Relaxed structures from a DFT study of RhCl adsorbed on Rh(111) precovered with 7.9 O per nm²

They can include metastable forms and reference structures, such as a clean host or a free molecule. Learned potentials proposed many of the starting structures, and made any amorphous part.

A slab (ClO8Rh65), relaxed in rev-vdW-DF2 with the first 32 atoms held:
74
Lattice="10.7803 0 0 -5.3901 9.336 0 0 0 22.5" pbc="T T F"
Rh 0 1.556 6
Rh 2.695 1.556 6
Rh 5.39 1.556 6
Rh 8.085 1.556 6
Rh -1.347 3.89 6
Rh 1.347 3.89 6
Rh 4.043 3.89 6
Rh 6.738 3.89 6
Rh -2.695 6.224 6
Rh 0 6.224 6
Rh 2.695 6.224 6
Rh 5.39 6.224 6
Rh -4.043 8.558 6
Rh -1.348 8.558 6
Rh 1.348 8.558 6
Rh 4.043 8.558 6
Rh 1.347 0.778 8.2
Rh 4.043 0.778 8.2
Rh 6.738 0.778 8.2
Rh 9.433 0.778 8.2
Rh 0 3.112 8.2
Rh 2.695 3.112 8.2
Rh 5.39 3.112 8.2
Rh 8.085 3.112 8.2
Rh -1.347 5.446 8.2
Rh 1.347 5.446 8.2
Rh 4.043 5.446 8.2
Rh 6.738 5.446 8.2
Rh -2.695 7.78 8.2
Rh 0 7.78 8.2
Rh 2.695 7.78 8.2
Rh 5.39 7.78 8.2
Rh 10.774 0.006 10.334
Rh 0.014 9.327 10.344
Rh 8.106 0.002 10.392
Rh -1.343 2.342 10.396
Rh 1.352 2.341 10.382
Rh 4.056 2.307 10.367
Rh 6.737 2.346 10.398
Rh 0.002 4.665 10.402
Rh 2.695 4.664 10.358
Rh 5.407 4.671 10.381
Rh 8.082 4.67 10.356
Rh -1.347 7.015 10.37
Rh 1.359 6.997 10.361
Rh 4.045 6.991 10.381
Rh 6.731 6.999 10.424
Rh -2.704 9.325 10.353
Rh 4.021 3.845 12.434
Rh 8.147 1.549 12.646
Rh -0.007 1.606 12.584
Rh 2.701 1.594 12.636
Rh 1.379 3.875 12.613
Rh 2.665 6.185 12.607
Rh -2.635 6.282 12.567
Rh 0.012 6.272 12.647
Rh 1.422 8.521 12.629
Rh -1.371 8.583 12.582
Rh 4.072 8.563 12.554
Rh 5.404 1.545 12.656
Rh -1.319 3.925 12.674
Rh 6.667 3.92 12.722
Rh 5.421 6.205 12.724
Rh -4.036 8.566 12.702
O 4.038 0.735 13.856
O 6.796 0.738 13.857
O 1.284 0.879 13.858
O 8.109 3.107 13.868
O -1.357 5.529 13.884
O 1.395 6.995 13.9
O 5.311 7.835 13.883
O 5.891 5.042 14.29
Rh 3.999 4.848 14.626
Cl 1.834 4.104 14.989

A slab (ClO8Rh65), relaxed in rev-vdW-DF2 with the first 32 atoms held:
74
Lattice="10.7803 0 0 -5.3901 9.336 0 0 0 22.5" pbc="T T F"
Rh 0 1.556 6
Rh 2.695 1.556 6
Rh 5.39 1.556 6
Rh 8.085 1.556 6
Rh -1.347 3.89 6
Rh 1.347 3.89 6
Rh 4.043 3.89 6
Rh 6.738 3.89 6
Rh -2.695 6.224 6
Rh 0 6.224 6
Rh 2.695 6.224 6
Rh 5.39 6.224 6
Rh -4.043 8.558 6
Rh -1.348 8.558 6
Rh 1.348 8.558 6
Rh 4.043 8.558 6
Rh 1.347 0.778 8.2
Rh 4.043 0.778 8.2
Rh 6.738 0.778 8.2
Rh 9.433 0.778 8.2
Rh 0 3.112 8.2
Rh 2.695 3.112 8.2
Rh 5.39 3.112 8.2
Rh 8.085 3.112 8.2
Rh -1.347 5.446 8.2
Rh 1.347 5.446 8.2
Rh 4.043 5.446 8.2
Rh 6.738 5.446 8.2
Rh -2.695 7.78 8.2
Rh 0 7.78 8.2
Rh 2.695 7.78 8.2
Rh 5.39 7.78 8.2
Rh 5.403 -0.001 10.341
Rh -2.695 9.335 10.324
Rh 5.386 9.334 10.333
Rh 8.094 0.008 10.371
Rh -1.34 2.345 10.409
Rh 1.343 2.34 10.417
Rh 4.048 2.319 10.374
Rh 6.746 2.35 10.421
Rh -2.696 4.672 10.355
Rh 0.001 4.666 10.41
Rh 2.693 4.67 10.36
Rh 5.401 4.662 10.363
Rh -1.345 7.015 10.37
Rh 1.358 7.002 10.359
Rh 4.044 7.001 10.403
Rh 6.73 6.996 10.406
Rh 4.016 3.872 12.452
Rh 1.374 3.884 12.626
Rh 2.705 6.237 12.61
Rh -2.662 6.331 12.57
Rh 0.026 6.273 12.638
Rh 5.439 6.294 12.61
Rh -4.022 8.542 12.598
Rh 1.371 8.534 12.615
Rh 4.089 8.53 12.574
Rh -1.349 8.602 12.567
Rh 0.016 1.589 12.671
Rh 2.69 1.59 12.65
Rh 5.369 1.591 12.655
Rh 8.083 1.595 12.748
Rh -1.335 3.973 12.691
Rh 6.64 3.956 12.724
O 9.477 0.675 13.85
O 1.364 0.714 13.854
O 4.03 0.748 13.854
O 6.693 0.739 13.856
O 8.064 3.219 13.891
O -1.369 5.59 13.878
O 1.403 7.008 13.89
O 5.922 5.266 14.229
Rh 4.042 4.984 14.603
Cl 1.894 4.169 14.984

A slab (ClO8Rh65), relaxed in rev-vdW-DF2 with the first 32 atoms held:
74
Lattice="10.7803 0 0 -5.3901 9.336 0 0 0 22.5" pbc="T T F"
Rh 0 1.556 6
Rh 2.695 1.556 6
Rh 5.39 1.556 6
Rh 8.085 1.556 6
Rh -1.347 3.89 6
Rh 1.347 3.89 6
Rh 4.043 3.89 6
Rh 6.738 3.89 6
Rh -2.695 6.224 6
Rh 0 6.224 6
Rh 2.695 6.224 6
Rh 5.39 6.224 6
Rh -4.043 8.558 6
Rh -1.348 8.558 6
Rh 1.348 8.558 6
Rh 4.043 8.558 6
Rh 1.347 0.778 8.2
Rh 4.043 0.778 8.2
Rh 6.738 0.778 8.2
Rh 9.433 0.778 8.2
Rh 0 3.112 8.2
Rh 2.695 3.112 8.2
Rh 5.39 3.112 8.2
Rh 8.085 3.112 8.2
Rh -1.347 5.446 8.2
Rh 1.347 5.446 8.2
Rh 4.043 5.446 8.2
Rh 6.738 5.446 8.2
Rh -2.695 7.78 8.2
Rh 0 7.78 8.2
Rh 2.695 7.78 8.2
Rh 5.39 7.78 8.2
Rh 2.695 4.668 10.341
Rh -1.345 6.998 10.341
Rh 1.355 6.991 10.349
Rh -2.692 9.329 10.347
Rh 0.009 0.004 10.369
Rh 8.099 0.013 10.416
Rh -1.346 2.344 10.376
Rh 1.345 2.339 10.364
Rh 4.059 2.306 10.359
Rh 6.747 2.346 10.365
Rh 0 4.67 10.391
Rh 5.399 4.677 10.367
Rh 8.071 4.671 10.415
Rh -4.041 7.004 10.442
Rh 4.051 6.999 10.375
Rh 0.017 9.32 10.374
Rh 3.993 3.845 12.428
Rh 5.336 1.494 12.547
Rh 4.034 8.552 12.537
Rh -0.025 1.609 12.63
Rh 2.716 1.608 12.566
Rh 1.396 3.89 12.587
Rh 2.669 6.211 12.608
Rh -1.337 8.602 12.565
Rh 1.347 8.556 12.553
Rh 8.077 1.528 12.672
Rh -1.341 3.891 12.652
Rh 6.646 3.905 12.718
Rh -2.621 6.219 12.666
Rh 0.038 6.22 12.68
Rh 5.414 6.209 12.735
Rh -4.039 8.613 12.839
O 6.595 2.224 13.848
O 1.412 0.975 13.887
O 9.429 2.337 13.909
O -1.288 5.404 13.917
O 1.415 7.106 13.875
O -2.538 7.816 13.883
O 5.209 7.832 13.906
O 5.89 5.044 14.286
Rh 4.001 4.84 14.634
Cl 1.831 4.112 14.969

A slab (ClO8Rh65), relaxed in rev-vdW-DF2 with the first 32 atoms held:
74
Lattice="10.7803 0 0 -5.3901 9.336 0 0 0 22.5" pbc="T T F"
Rh 0 1.556 6
Rh 2.695 1.556 6
Rh 5.39 1.556 6
Rh 8.085 1.556 6
Rh -1.347 3.89 6
Rh 1.347 3.89 6
Rh 4.043 3.89 6
Rh 6.738 3.89 6
Rh -2.695 6.224 6
Rh 0 6.224 6
Rh 2.695 6.224 6
Rh 5.39 6.224 6
Rh -4.043 8.558 6
Rh -1.348 8.558 6
Rh 1.348 8.558 6
Rh 4.043 8.558 6
Rh 1.347 0.778 8.2
Rh 4.043 0.778 8.2
Rh 6.738 0.778 8.2
Rh 9.433 0.778 8.2
Rh 0 3.112 8.2
Rh 2.695 3.112 8.2
Rh 5.39 3.112 8.2
Rh 8.085 3.112 8.2
Rh -1.347 5.446 8.2
Rh 1.347 5.446 8.2
Rh 4.043 5.446 8.2
Rh 6.738 5.446 8.2
Rh -2.695 7.78 8.2
Rh 0 7.78 8.2
Rh 2.695 7.78 8.2
Rh 5.39 7.78 8.2
Rh 4.052 2.308 10.349
Rh -1.346 7 10.342
Rh -2.699 9.331 10.349
Rh 0.001 0.002 10.361
Rh 8.094 0.004 10.394
Rh -1.349 2.336 10.398
Rh 1.341 2.346 10.351
Rh 6.738 2.351 10.369
Rh -2.699 4.676 10.392
Rh 0.001 4.661 10.396
Rh 2.696 4.667 10.358
Rh 5.405 4.674 10.383
Rh 1.357 6.995 10.357
Rh 4.044 6.997 10.378
Rh 6.733 7.001 10.441
Rh 0.004 9.323 10.371
Rh 4.024 3.809 12.435
Rh -1.357 8.588 12.549
Rh 4.054 8.585 12.541
Rh 5.325 1.542 12.581
Rh 0.012 1.607 12.584
Rh 2.712 1.608 12.566
Rh 1.375 3.882 12.602
Rh 0.061 6.23 12.637
Rh 2.671 6.211 12.603
Rh 1.354 8.544 12.62
Rh 8.083 1.532 12.663
Rh -1.314 3.861 12.655
Rh 6.662 3.927 12.735
Rh -2.636 6.238 12.668
Rh 5.381 6.199 12.739
Rh -4.037 8.589 12.853
O 6.633 0.777 13.85
O 1.366 0.982 13.879
O 8.097 3.088 13.87
O -1.25 5.418 13.869
O 1.402 7.025 13.9
O -2.525 7.824 13.896
O 5.21 7.829 13.91
O 5.868 5.021 14.305
Rh 3.971 4.853 14.617
Cl 1.814 4.101 14.987

A slab (O8Rh64), relaxed in rev-vdW-DF2 with the first 32 atoms held:
72
Lattice="10.7803 0 0 -5.3901 9.336 0 0 0 22.5" pbc="T T F"
Rh 0 1.556 6
Rh 2.695 1.556 6
Rh 5.39 1.556 6
Rh 8.085 1.556 6
Rh -1.347 3.89 6
Rh 1.347 3.89 6
Rh 4.043 3.89 6
Rh 6.738 3.89 6
Rh -2.695 6.224 6
Rh 0 6.224 6
Rh 2.695 6.224 6
Rh 5.39 6.224 6
Rh -4.043 8.558 6
Rh -1.348 8.558 6
Rh 1.348 8.558 6
Rh 4.043 8.558 6
Rh 1.347 0.778 8.2
Rh 4.043 0.778 8.2
Rh 6.738 0.778 8.2
Rh 9.433 0.778 8.2
Rh 0 3.112 8.2
Rh 2.695 3.112 8.2
Rh 5.39 3.112 8.2
Rh 8.085 3.112 8.2
Rh -1.347 5.446 8.2
Rh 1.347 5.446 8.2
Rh 4.043 5.446 8.2
Rh 6.738 5.446 8.2
Rh -2.695 7.78 8.2
Rh 0 7.78 8.2
Rh 2.695 7.78 8.2
Rh 5.39 7.78 8.2
Rh 5.395 0 10.345
Rh 5.402 4.662 10.344
Rh 1.349 7.007 10.348
Rh -2.695 9.334 10.332
Rh 5.386 9.329 10.332
Rh 8.088 0.008 10.373
Rh -1.341 2.338 10.408
Rh 1.348 2.331 10.394
Rh 4.048 2.341 10.409
Rh 6.742 2.335 10.402
Rh -0.007 4.668 10.389
Rh 2.704 4.676 10.37
Rh 8.082 4.668 10.354
Rh -1.342 7.014 10.375
Rh 4.045 7.007 10.39
Rh 6.741 6.993 10.399
Rh 1.38 3.878 12.525
Rh 4.02 3.941 12.593
Rh 2.68 6.235 12.554
Rh -2.681 6.32 12.588
Rh 5.407 6.277 12.584
Rh -4.04 8.513 12.6
Rh 1.36 8.506 12.647
Rh 4.078 8.528 12.57
Rh -1.365 8.585 12.575
Rh 0.016 1.587 12.674
Rh 2.697 1.611 12.673
Rh 5.363 1.555 12.65
Rh 6.678 3.937 12.656
Rh -1.33 3.966 12.683
Rh 0.041 6.253 12.659
Rh 8.085 1.581 12.754
O 1.361 0.702 13.845
O 4.02 0.736 13.858
O 6.695 0.729 13.859
O 9.481 0.662 13.851
O 8.059 3.223 13.878
O 5.268 4.788 13.873
O -1.379 5.584 13.876
O 1.445 6.946 13.917
